Relaxed structures: P42/mnm Ti2N(110) on R-3m CuAlO2(01-12)

4 cells of Ti2N(110) on 5 of CuAlO2(01-12), with [001] along [01-1-1]; the film is strained by +1.6% and −2.8% in the plane and +0.7% along its normal. The learned potential PET-MAD placed the film on the substrate, for up to three pairs of terminations. DFT then relaxed up to 6 Å on each side of the interface, with the rest of the substrate held and the rest of the film rigid, and the same atoms of each slab alone.

The interface (40 Al, 40 Cu, 32 N, 80 O and 64 Ti atoms), relaxed in r2SCAN+rVV10:
256
Lattice="0 5.8806 0 -14.1716 0 0 0 0 44.8" pbc="T T F"
O -12.755 2.818 6.646
O -9.921 2.818 6.646
O -7.087 2.818 6.646
O -4.253 2.818 6.646
O -1.418 2.818 6.646
Cu -12.754 1.032 7.135
Cu -9.92 1.032 7.135
Cu -7.086 1.032 7.135
Cu -4.251 1.032 7.135
Cu -1.417 1.032 7.135
Al -11.338 3.791 7.211
Al -8.504 3.791 7.211
Al -5.669 3.791 7.211
Al -2.835 3.791 7.211
Al -0.001 3.791 7.211
O -12.755 5.087 7.556
O -9.921 5.087 7.556
O -7.087 5.087 7.556
O -4.252 5.087 7.556
O -1.418 5.087 7.556
O -11.338 3.541 9.044
O -8.504 3.541 9.044
O -5.67 3.541 9.044
O -2.835 3.541 9.044
O -0.001 3.541 9.044
Cu -11.336 1.752 9.516
Cu -8.502 1.752 9.516
Cu -5.668 1.752 9.516
Cu -2.833 1.752 9.516
Cu 0.001 1.752 9.516
Al -12.755 4.711 9.486
Al -9.921 4.711 9.486
Al -7.087 4.711 9.486
Al -4.253 4.711 9.486
Al -1.418 4.711 9.486
O -11.338 5.853 9.994
O -8.503 5.853 9.994
O -5.669 5.853 9.994
O -2.835 5.853 9.994
O 0 5.853 9.994
O -12.755 4.255 11.342
O -9.92 4.255 11.342
O -7.086 4.255 11.342
O -4.252 4.255 11.342
O -1.417 4.255 11.342
Cu -12.754 2.466 11.852
Cu -9.92 2.466 11.852
Cu -7.086 2.466 11.852
Cu -4.252 2.466 11.852
Cu -1.417 2.466 11.852
Al -11.337 5.406 11.852
Al -8.503 5.406 11.852
Al -5.669 5.406 11.852
Al -2.834 5.406 11.852
Al 0 5.406 11.852
O -12.754 0.677 12.37
O -9.92 0.677 12.37
O -7.086 0.677 12.37
O -4.252 0.677 12.37
O -1.417 0.677 12.37
O -11.337 4.937 13.691
O -8.503 4.937 13.691
O -5.669 4.937 13.691
O -2.834 4.937 13.691
O 0 4.937 13.691
Al -12.754 0.208 14.209
Al -9.92 0.208 14.209
Al -7.086 0.208 14.209
Al -4.252 0.208 14.209
Al -1.417 0.208 14.209
Cu -11.337 3.148 14.209
Cu -8.503 3.148 14.209
Cu -5.669 3.148 14.209
Cu -2.834 3.148 14.209
Cu 0 3.148 14.209
O -11.337 1.36 14.727
O -8.503 1.36 14.727
O -5.669 1.36 14.727
O -2.834 1.36 14.727
O 0 1.36 14.727
O -12.754 5.62 16.049
O -9.92 5.62 16.049
O -7.086 5.62 16.049
O -4.252 5.62 16.049
O -1.417 5.62 16.049
Al -11.337 0.891 16.567
Al -8.503 0.891 16.567
Al -5.669 0.891 16.567
Al -2.834 0.891 16.567
Al 0 0.891 16.567
Cu -12.754 3.832 16.567
Cu -9.92 3.832 16.567
Cu -7.086 3.832 16.567
Cu -4.252 3.832 16.567
Cu -1.417 3.832 16.567
O -12.754 2.043 17.085
O -9.92 2.043 17.085
O -7.086 2.043 17.085
O -4.252 2.043 17.085
O -1.417 2.043 17.085
O -11.337 0.422 18.406
O -8.503 0.422 18.406
O -5.669 0.422 18.406
O -2.834 0.422 18.406
O 0 0.422 18.406
Al -12.754 1.574 18.924
Al -9.92 1.574 18.924
Al -7.086 1.574 18.924
Al -4.252 1.574 18.924
Al -1.417 1.574 18.924
Cu -11.337 4.515 18.924
Cu -8.503 4.515 18.924
Cu -5.669 4.515 18.924
Cu -2.834 4.515 18.924
Cu 0 4.515 18.924
O -11.348 2.73 19.439
O -8.509 2.721 19.421
O -5.653 2.717 19.431
O -2.828 2.723 19.467
O -0.006 2.74 19.457
O -12.774 1.133 20.791
O -9.922 1.114 20.751
O -7.089 1.095 20.756
O -4.254 1.073 20.777
O -1.39 1.11 20.798
Cu -7.081 5.181 21.114
Cu -9.91 5.208 21.181
Cu -4.263 5.155 21.232
Al -8.513 2.226 21.266
Al -5.663 2.209 21.276
Al -2.834 2.215 21.333
Al -11.327 2.269 21.28
Al -0.006 2.311 21.315
Cu -12.773 5.226 21.274
Cu -1.401 5.199 21.294
O -7.076 3.418 21.625
O -9.905 3.465 21.748
O -4.26 3.392 21.817
O -12.748 3.454 21.822
O -1.439 3.431 21.873
O -11.28 1.842 23.049
O -2.832 1.754 23.127
O -8.487 1.886 23.15
O -5.774 1.83 23.197
O -14.149 1.826 23.281
Al -7.115 3.131 23.387
Cu -14.146 5.86 23.49
Al -4.354 2.918 23.627
Al -9.794 3.092 23.57
Al -1.542 2.946 23.736
Al -12.612 2.97 23.652
O -14.157 4.076 24.031
O -8.389 4.244 24.076
O -5.75 4.157 24.109
Cu -11.667 0.423 24.426
O -11.164 3.818 24.493
Cu -4.91 0.195 24.616
O -3.051 3.692 24.604
Cu -2.175 0.46 24.826
Cu -9.041 0.54 24.924
Ti -7.076 4.585 25.589
Ti -14.012 1.554 25.809
Ti -6.67 1.651 25.775
Ti -14.054 4.63 25.874
Ti -3.582 4.639 26.327
Ti -10.841 4.683 26.298
Ti -10.908 1.744 26.395
Ti -3.664 1.721 26.412
Ti -8.599 0.24 27.629
N -3.637 0.241 27.738
Ti -1.513 0.228 27.677
N -10.724 0.26 27.73
N -10.71 3.221 27.713
Ti -8.589 3.184 27.739
N -3.593 3.195 27.738
N -7.166 4.644 27.714
Ti -5.732 0.218 27.791
N -7.165 1.706 27.75
N -0.078 1.696 27.819
Ti -5.723 3.188 27.843
Ti -1.484 3.175 27.825
Ti -12.805 0.24 27.919
Ti -12.811 3.177 27.921
N -0.077 4.645 27.873
Ti -10.663 1.72 29.177
Ti -3.583 1.704 29.185
Ti -10.653 4.673 29.169
Ti -3.592 4.667 29.177
Ti -7.206 1.713 29.828
Ti -7.208 4.653 29.832
Ti -0.129 1.713 29.865
Ti -0.134 4.649 29.88
Ti -12.162 0.24 31.263
N -7.181 0.246 31.261
Ti -5.077 0.24 31.263
N -0.095 0.246 31.261
Ti -9.284 0.25 31.263
Ti -2.198 0.25 31.263
N -10.722 1.716 31.263
N -3.637 1.716 31.263
Ti -12.162 3.181 31.263
Ti -9.284 3.19 31.263
N -7.181 3.186 31.261
Ti -5.077 3.181 31.263
Ti -2.198 3.19 31.263
N -0.095 3.186 31.261
N -10.722 4.656 31.263
N -3.637 4.656 31.263
Ti -7.178 1.714 32.69
Ti -0.093 1.714 32.69
Ti -7.178 4.654 32.69
Ti -0.093 4.654 32.69
Ti -10.72 1.714 33.348
Ti -3.635 1.714 33.348
Ti -10.72 4.654 33.348
Ti -3.635 4.654 33.348
Ti -12.825 0.243 34.74
N -10.723 0.244 34.741
Ti -8.62 0.243 34.739
Ti -5.739 0.243 34.74
N -3.637 0.244 34.741
Ti -1.535 0.243 34.739
Ti -12.825 3.183 34.74
N -10.723 3.184 34.741
Ti -8.62 3.184 34.739
Ti -5.739 3.183 34.74
N -3.637 3.184 34.741
Ti -1.535 3.184 34.739
N -7.179 1.715 34.773
N -0.094 1.715 34.773
N -7.179 4.655 34.773
N -0.094 4.655 34.773
Ti -10.723 1.713 36.168
Ti -3.637 1.713 36.168
Ti -10.723 4.654 36.168
Ti -3.637 4.654 36.168
Ti -7.173 1.714 36.871
Ti -0.087 1.714 36.871
Ti -7.173 4.654 36.871
Ti -0.087 4.654 36.871
Ti -12.156 0.243 38.124
Ti -9.284 0.242 38.12
N -7.178 0.241 38.147
Ti -5.071 0.243 38.124
Ti -2.198 0.242 38.12
N -0.092 0.241 38.147
Ti -12.156 3.184 38.124
Ti -9.284 3.183 38.12
N -7.178 3.182 38.147
Ti -5.071 3.184 38.124
Ti -2.198 3.183 38.12
N -0.092 3.182 38.147
N -10.72 1.713 38.337
N -3.634 1.713 38.337
N -10.72 4.653 38.337
N -3.634 4.653 38.337

The strained slab of P42/mnm Ti2N(110) alone (32 N and 64 Ti atoms), relaxed in r2SCAN+rVV10:
96
Lattice="0 5.8806 0 -14.1716 0 0 0 0 25.6" pbc="T T F"
Ti -14.095 1.758 6.583
Ti -7.004 1.758 6.583
Ti -14.095 4.698 6.583
Ti -7.004 4.698 6.583
Ti -10.511 1.758 7.087
Ti -3.426 1.758 7.087
Ti -10.511 4.698 7.087
Ti -3.426 4.698 7.087
N -10.523 0.287 8.411
N -3.437 0.288 8.412
N -10.523 3.228 8.411
N -3.437 3.228 8.412
Ti -12.617 0.288 8.488
Ti -8.429 0.288 8.501
Ti -5.531 0.288 8.489
Ti -1.344 0.288 8.501
N -14.063 1.758 8.545
N -6.978 1.758 8.545
Ti -12.617 3.228 8.488
Ti -8.429 3.228 8.501
Ti -5.531 3.228 8.489
Ti -1.344 3.228 8.501
N -14.064 4.698 8.545
N -6.978 4.698 8.545
Ti -10.525 1.758 9.883
Ti -3.439 1.758 9.883
Ti -10.525 4.698 9.883
Ti -3.439 4.698 9.883
Ti -14.059 1.758 10.568
Ti -6.973 1.758 10.568
Ti -14.059 4.698 10.568
Ti -6.973 4.698 10.568
N -14.063 0.288 11.975
Ti -11.959 0.282 11.977
Ti -9.081 0.292 11.977
N -6.977 0.288 11.975
Ti -4.873 0.282 11.977
Ti -1.995 0.292 11.977
N -10.519 1.758 11.977
N -3.433 1.758 11.977
N -14.063 3.228 11.975
Ti -11.959 3.223 11.977
Ti -9.081 3.232 11.977
N -6.977 3.228 11.975
Ti -4.873 3.223 11.977
Ti -1.995 3.232 11.977
N -10.519 4.698 11.977
N -3.433 4.698 11.977
Ti -14.061 1.756 13.403
Ti -6.975 1.756 13.403
Ti -14.061 4.697 13.403
Ti -6.975 4.697 13.403
Ti -10.517 1.756 14.061
Ti -3.432 1.756 14.061
Ti -10.517 4.696 14.061
Ti -3.432 4.696 14.061
Ti -12.621 0.285 15.454
N -10.52 0.286 15.454
Ti -8.417 0.285 15.453
Ti -5.536 0.285 15.454
N -3.434 0.286 15.454
Ti -1.331 0.285 15.453
N -14.062 1.757 15.487
N -6.976 1.757 15.487
Ti -12.621 3.225 15.454
N -10.52 3.227 15.454
Ti -8.417 3.226 15.453
Ti -5.536 3.225 15.454
N -3.434 3.227 15.454
Ti -1.331 3.226 15.453
N -14.062 4.697 15.487
N -6.976 4.697 15.487
Ti -10.52 1.755 16.882
Ti -3.434 1.755 16.882
Ti -10.52 4.696 16.882
Ti -3.434 4.696 16.882
Ti -14.055 1.756 17.585
Ti -6.97 1.756 17.585
Ti -14.055 4.696 17.585
Ti -6.97 4.696 17.585
Ti -11.953 0.285 18.838
Ti -9.08 0.284 18.834
Ti -4.867 0.285 18.838
Ti -1.994 0.284 18.834
Ti -11.953 3.226 18.838
Ti -9.08 3.225 18.834
Ti -4.867 3.226 18.838
Ti -1.994 3.225 18.834
N -14.06 0.283 18.861
N -6.974 0.283 18.861
N -14.06 3.224 18.861
N -6.974 3.224 18.861
N -10.516 1.755 19.051
N -3.431 1.755 19.051
N -10.516 4.695 19.051
N -3.431 4.695 19.051

The interface (40 Al, 40 Cu, 32 N, 80 O and 64 Ti atoms), relaxed in r2SCAN+rVV10:
256
Lattice="0 5.8806 0 -14.1716 0 0 0 0 46.08" pbc="T T F"
O -12.755 2.818 6.855
O -9.921 2.818 6.855
O -7.087 2.818 6.855
O -4.253 2.818 6.855
O -1.418 2.818 6.855
Cu -12.754 1.032 7.343
Cu -9.92 1.032 7.343
Cu -7.086 1.032 7.343
Cu -4.251 1.032 7.343
Cu -1.417 1.032 7.343
Al -11.338 3.791 7.42
Al -8.504 3.791 7.42
Al -5.669 3.791 7.42
Al -2.835 3.791 7.42
Al -0.001 3.791 7.42
O -12.755 5.087 7.765
O -9.921 5.087 7.765
O -7.087 5.087 7.765
O -4.252 5.087 7.765
O -1.418 5.087 7.765
O -11.338 3.541 9.253
O -8.504 3.541 9.253
O -5.67 3.541 9.253
O -2.835 3.541 9.253
O -0.001 3.541 9.253
Cu -11.336 1.752 9.725
Cu -8.502 1.752 9.725
Cu -5.668 1.752 9.725
Cu -2.833 1.752 9.725
Cu 0.001 1.752 9.725
Al -12.755 4.711 9.695
Al -9.921 4.711 9.695
Al -7.087 4.711 9.695
Al -4.253 4.711 9.695
Al -1.418 4.711 9.695
O -11.338 5.853 10.202
O -8.503 5.853 10.202
O -5.669 5.853 10.202
O -2.835 5.853 10.202
O 0 5.853 10.202
O -12.755 4.255 11.551
O -9.92 4.255 11.551
O -7.086 4.255 11.551
O -4.252 4.255 11.551
O -1.417 4.255 11.551
Cu -12.754 2.466 12.06
Cu -9.92 2.466 12.06
Cu -7.086 2.466 12.06
Cu -4.252 2.466 12.06
Cu -1.417 2.466 12.06
Al -11.337 5.406 12.06
Al -8.503 5.406 12.06
Al -5.669 5.406 12.06
Al -2.834 5.406 12.06
Al 0 5.406 12.06
O -12.754 0.677 12.578
O -9.92 0.677 12.578
O -7.086 0.677 12.578
O -4.252 0.677 12.578
O -1.417 0.677 12.578
O -11.337 4.937 13.9
O -8.503 4.937 13.9
O -5.669 4.937 13.9
O -2.834 4.937 13.9
O 0 4.937 13.9
Al -12.754 0.208 14.418
Al -9.92 0.208 14.418
Al -7.086 0.208 14.418
Al -4.252 0.208 14.418
Al -1.417 0.208 14.418
Cu -11.337 3.148 14.418
Cu -8.503 3.148 14.418
Cu -5.669 3.148 14.418
Cu -2.834 3.148 14.418
Cu 0 3.148 14.418
O -11.337 1.36 14.936
O -8.503 1.36 14.936
O -5.669 1.36 14.936
O -2.834 1.36 14.936
O 0 1.36 14.936
O -12.754 5.62 16.257
O -9.92 5.62 16.257
O -7.086 5.62 16.257
O -4.252 5.62 16.257
O -1.417 5.62 16.257
Al -11.337 0.891 16.776
Al -8.503 0.891 16.776
Al -5.669 0.891 16.776
Al -2.834 0.891 16.776
Al 0 0.891 16.776
Cu -12.754 3.832 16.776
Cu -9.92 3.832 16.776
Cu -7.086 3.832 16.776
Cu -4.252 3.832 16.776
Cu -1.417 3.832 16.776
O -12.754 2.043 17.294
O -9.92 2.043 17.294
O -7.086 2.043 17.294
O -4.252 2.043 17.294
O -1.417 2.043 17.294
O -11.337 0.422 18.615
O -8.503 0.422 18.615
O -5.669 0.422 18.615
O -2.834 0.422 18.615
O 0 0.422 18.615
Al -12.754 1.574 19.133
Al -9.92 1.574 19.133
Al -7.086 1.574 19.133
Al -4.252 1.574 19.133
Al -1.417 1.574 19.133
Cu -11.337 4.515 19.133
Cu -8.503 4.515 19.133
Cu -5.669 4.515 19.133
Cu -2.834 4.515 19.133
Cu 0 4.515 19.133
O -11.334 2.729 19.631
O -0.003 2.729 19.631
O -8.493 2.73 19.666
O -5.669 2.733 19.675
O -2.844 2.73 19.665
O -12.754 1.101 20.934
O -9.895 1.098 20.951
O -7.069 1.112 21.03
O -4.269 1.112 21.03
O -1.442 1.098 20.951
Al -11.32 2.235 21.435
Al -0.017 2.235 21.434
Cu -12.754 5.196 21.439
Al -8.509 2.248 21.532
Al -2.828 2.247 21.532
Al -5.668 2.309 21.542
Cu -9.906 5.199 21.466
Cu -7.097 5.198 21.524
Cu -4.24 5.198 21.524
Cu -1.431 5.198 21.466
O -12.754 3.427 21.993
O -9.956 3.428 21.995
O -1.381 3.427 21.995
O -7.11 3.403 22.057
O -4.226 3.403 22.057
O -11.303 1.716 23.179
O -0.035 1.716 23.179
O -8.564 1.789 23.414
O -2.773 1.789 23.414
O -5.668 1.906 23.61
Cu -5.669 0.084 23.682
Al -12.754 2.739 23.682
Al -10 2.955 23.828
Al -1.337 2.956 23.829
Cu -8.648 0.004 24.008
Cu -2.689 0.004 24.008
Al -7.222 3.077 23.96
Al -4.115 3.077 23.96
O -5.668 4.216 24.159
O -8.7 4.074 24.365
O -2.637 4.074 24.365
Cu -11.253 0.358 24.623
Cu -0.083 0.358 24.623
O -14.017 3.398 24.891
O -11.491 3.398 24.89
Ti -5.668 1.751 25.992
Ti -5.668 4.644 26.04
Ti -12.754 4.699 25.965
Ti -12.753 1.777 26.157
Ti -7.835 3.236 27.224
Ti -3.5 3.236 27.224
Ti -10.616 0.308 27.343
N -5.667 0.296 27.349
Ti -0.719 0.308 27.343
N -9.225 1.766 27.272
N -2.11 1.766 27.271
N -9.232 4.713 27.318
N -2.103 4.713 27.318
N -12.753 0.278 27.411
Ti -7.828 0.294 27.36
Ti -3.507 0.294 27.36
N -5.667 3.198 27.394
N -12.753 3.256 27.426
Ti -10.629 3.229 27.476
Ti -0.706 3.229 27.476
Ti -12.753 1.756 28.829
Ti -5.667 1.753 28.767
Ti -12.753 4.719 28.807
Ti -5.667 4.699 28.757
Ti -9.188 1.772 29.444
Ti -2.146 1.773 29.444
Ti -9.194 4.698 29.448
Ti -2.141 4.698 29.448
Ti -11.309 0.293 30.865
N -9.213 0.296 30.859
Ti -7.102 0.291 30.861
Ti -4.232 0.291 30.861
N -2.122 0.296 30.859
Ti -0.026 0.293 30.865
N -12.753 1.769 30.879
N -5.667 1.76 30.855
Ti -11.307 3.237 30.861
N -9.193 3.233 30.865
Ti -7.097 3.234 30.874
Ti -4.237 3.234 30.874
N -2.141 3.233 30.865
Ti -0.027 3.237 30.861
N -12.753 4.702 30.874
N -5.667 4.706 30.852
Ti -9.21 1.765 32.284
Ti -2.125 1.765 32.284
Ti -9.21 4.705 32.284
Ti -2.125 4.705 32.284
Ti -12.753 1.764 32.942
Ti -5.667 1.764 32.942
Ti -12.753 4.705 32.942
Ti -5.667 4.705 32.942
N -12.754 0.294 34.344
N -5.668 0.294 34.344
N -12.754 3.234 34.344
N -5.668 3.234 34.344
Ti -10.648 0.295 34.351
Ti -7.774 0.294 34.354
Ti -3.563 0.295 34.351
Ti -0.688 0.294 34.354
N -9.211 1.765 34.356
N -2.125 1.765 34.356
Ti -10.648 3.235 34.351
Ti -7.774 3.234 34.354
Ti -3.563 3.235 34.351
Ti -0.688 3.234 34.354
N -9.211 4.706 34.356
N -2.125 4.706 34.356
Ti -12.752 1.763 35.757
Ti -5.666 1.763 35.757
Ti -12.752 4.703 35.757
Ti -5.666 4.703 35.757
Ti -9.213 1.762 36.44
Ti -2.127 1.762 36.44
Ti -9.213 4.703 36.44
Ti -2.127 4.703 36.44
Ti -14.164 0.291 37.8
Ti -11.346 0.29 37.803
Ti -7.078 0.291 37.8
Ti -4.26 0.29 37.803
Ti -14.164 3.231 37.8
Ti -11.346 3.231 37.803
Ti -7.078 3.231 37.8
Ti -4.26 3.231 37.803
N -9.213 0.292 37.88
N -2.127 0.292 37.88
N -12.758 1.762 37.896
N -5.672 1.762 37.896
N -9.213 3.232 37.88
N -2.127 3.232 37.88
N -12.758 4.702 37.896
N -5.672 4.702 37.896
Ti -9.223 1.762 39.195
Ti -2.137 1.762 39.195
Ti -9.223 4.702 39.195
Ti -2.137 4.702 39.195

The strained slab of P42/mnm Ti2N(110) alone (32 N and 64 Ti atoms), relaxed in r2SCAN+rVV10:
96
Lattice="0 5.8806 0 -14.1716 0 0 0 0 26.88" pbc="T T F"
Ti -12.752 1.797 6.908
Ti -5.666 1.797 6.908
Ti -12.752 4.737 6.908
Ti -5.666 4.737 6.908
N -9.208 1.797 8.139
N -2.123 1.797 8.139
N -9.208 4.737 8.139
N -2.123 4.737 8.139
N -12.751 0.327 8.214
Ti -10.607 0.327 8.196
Ti -7.809 0.327 8.197
N -5.665 0.327 8.214
Ti -3.522 0.327 8.196
Ti -0.724 0.327 8.197
N -12.751 3.267 8.214
Ti -10.607 3.267 8.196
Ti -7.809 3.267 8.197
N -5.665 3.267 8.213
Ti -3.522 3.267 8.197
Ti -0.724 3.267 8.197
Ti -12.751 1.797 9.619
Ti -5.665 1.797 9.619
Ti -12.751 4.737 9.619
Ti -5.665 4.737 9.619
Ti -9.209 1.797 10.289
Ti -2.123 1.797 10.289
Ti -9.209 4.738 10.289
Ti -2.123 4.738 10.289
Ti -11.313 0.327 11.695
N -9.208 0.327 11.697
Ti -7.104 0.327 11.695
Ti -4.228 0.327 11.695
N -2.123 0.327 11.697
Ti -0.018 0.327 11.695
N -12.751 1.797 11.693
N -5.665 1.797 11.693
Ti -11.313 3.268 11.695
N -9.208 3.268 11.697
Ti -7.104 3.268 11.695
Ti -4.228 3.267 11.695
N -2.123 3.268 11.697
Ti -0.018 3.267 11.695
N -12.751 4.738 11.693
N -5.665 4.738 11.693
Ti -9.209 1.798 13.114
Ti -2.123 1.798 13.114
Ti -9.209 4.738 13.114
Ti -2.123 4.738 13.114
Ti -12.751 1.797 13.773
Ti -5.665 1.797 13.773
Ti -12.751 4.738 13.773
Ti -5.665 4.738 13.773
N -12.752 0.327 15.175
Ti -10.646 0.328 15.182
Ti -7.772 0.327 15.184
N -5.666 0.327 15.175
Ti -3.561 0.328 15.182
Ti -0.686 0.327 15.184
N -9.209 1.798 15.187
N -2.123 1.798 15.187
N -12.752 3.267 15.175
Ti -10.646 3.268 15.182
Ti -7.772 3.267 15.184
N -5.666 3.267 15.175
Ti -3.561 3.268 15.182
Ti -0.686 3.267 15.184
N -9.209 4.739 15.187
N -2.123 4.739 15.187
Ti -12.75 1.796 16.588
Ti -5.664 1.796 16.588
Ti -12.75 4.736 16.588
Ti -5.664 4.736 16.588
Ti -9.211 1.795 17.271
Ti -2.125 1.795 17.271
Ti -9.211 4.736 17.271
Ti -2.125 4.736 17.271
Ti -14.162 0.324 18.63
Ti -11.344 0.323 18.634
Ti -7.077 0.324 18.63
Ti -4.258 0.323 18.634
Ti -14.162 3.264 18.63
Ti -11.344 3.264 18.634
Ti -7.077 3.264 18.63
Ti -4.258 3.264 18.634
N -9.211 0.325 18.711
N -2.125 0.325 18.711
N -12.756 1.795 18.726
N -5.67 1.795 18.726
N -9.211 3.265 18.711
N -2.125 3.265 18.711
N -12.756 4.735 18.726
N -5.67 4.735 18.726
Ti -9.221 1.795 20.026
Ti -2.135 1.795 20.026
Ti -9.221 4.735 20.026
Ti -2.135 4.735 20.026
